Relaxed surfaces of In5Se2Lu5Te8 (R-3m)

Miller indices refer to the conventional cell with roughly a = 4.3 Å, c = 120.1 Å. A slab's termination, or an adsorbate's site, needn't be the most stable one. Unless it was free, the lattice is the bulk crystal's, which may come from another functional.

A (0001) slab (10 In, 10 Lu, 4 Se and 16 Te atoms), relaxed in r2SCAN:
40
Lattice="4.283 0 0 0 7.4184 0 0 0 55.3474" pbc="T T F"
In 0 7.275 8.013
Se 2.142 1.17 9.815
Se 0 5.012 9.889
Lu 0 2.498 11.272
Lu 2.142 6.179 11.333
Te 2.142 3.679 13.048
Te 0 0.048 13.093
In 2.142 1.244 15.389
In 0 4.955 15.434
Te 2.142 6.186 17.745
Te 0 2.481 17.758
Lu 0 0.007 19.499
Lu 2.142 3.713 19.503
Te 2.142 1.238 21.249
Te 0 4.954 21.251
In 0 2.475 23.588
In 2.142 6.185 23.585
Te 0 0 25.925
Te 2.142 3.71 25.924
Lu 2.142 1.236 27.674
Lu 0 4.946 27.674
Te 0 2.472 29.423
Te 2.142 6.182 29.423
In 2.142 3.706 31.762
In 0 7.416 31.759
Te 2.142 1.235 34.098
Te 0 4.937 34.097
Lu 0 2.466 35.849
Lu 2.142 6.178 35.844
Te 2.142 3.706 37.602
Te 0 7.41 37.589
In 0 4.936 39.913
In 2.142 1.229 39.958
Te 0 2.425 42.254
Te 2.142 6.212 42.299
Lu 2.142 3.713 44.015
Lu 0 7.394 44.076
Se 2.142 1.303 45.533
Se 0 4.879 45.458
In 0 2.616 47.335

A (0001) slab (5 In, 5 Lu, 2 Se and 8 Te atoms), relaxed in r2SCAN with the first 14 atoms held:
20
Lattice="4.283 0 0 -2.1415 3.7092 0 0 0 53.0109" pbc="T T F"
In 0 0 13.455
Te 2.142 1.236 15.791
Lu 0 2.473 17.54
Te 0 0 19.289
In 2.142 1.236 21.626
Te 0 2.473 23.965
Lu 0 0 25.733
Se 2.142 1.236 27.187
In 0 2.473 29.423
Se 0 0 31.658
Lu 2.142 1.236 33.112
Te 0 2.473 34.88
In 0 0 37.22
Te 2.142 1.236 39.556
Te 0 0 7.983
Lu 2.142 1.236 9.55
Te 0 2.473 11.478
Lu 0 2.473 41.276
Te 0 0 43.063
In 2.142 1.236 45.349
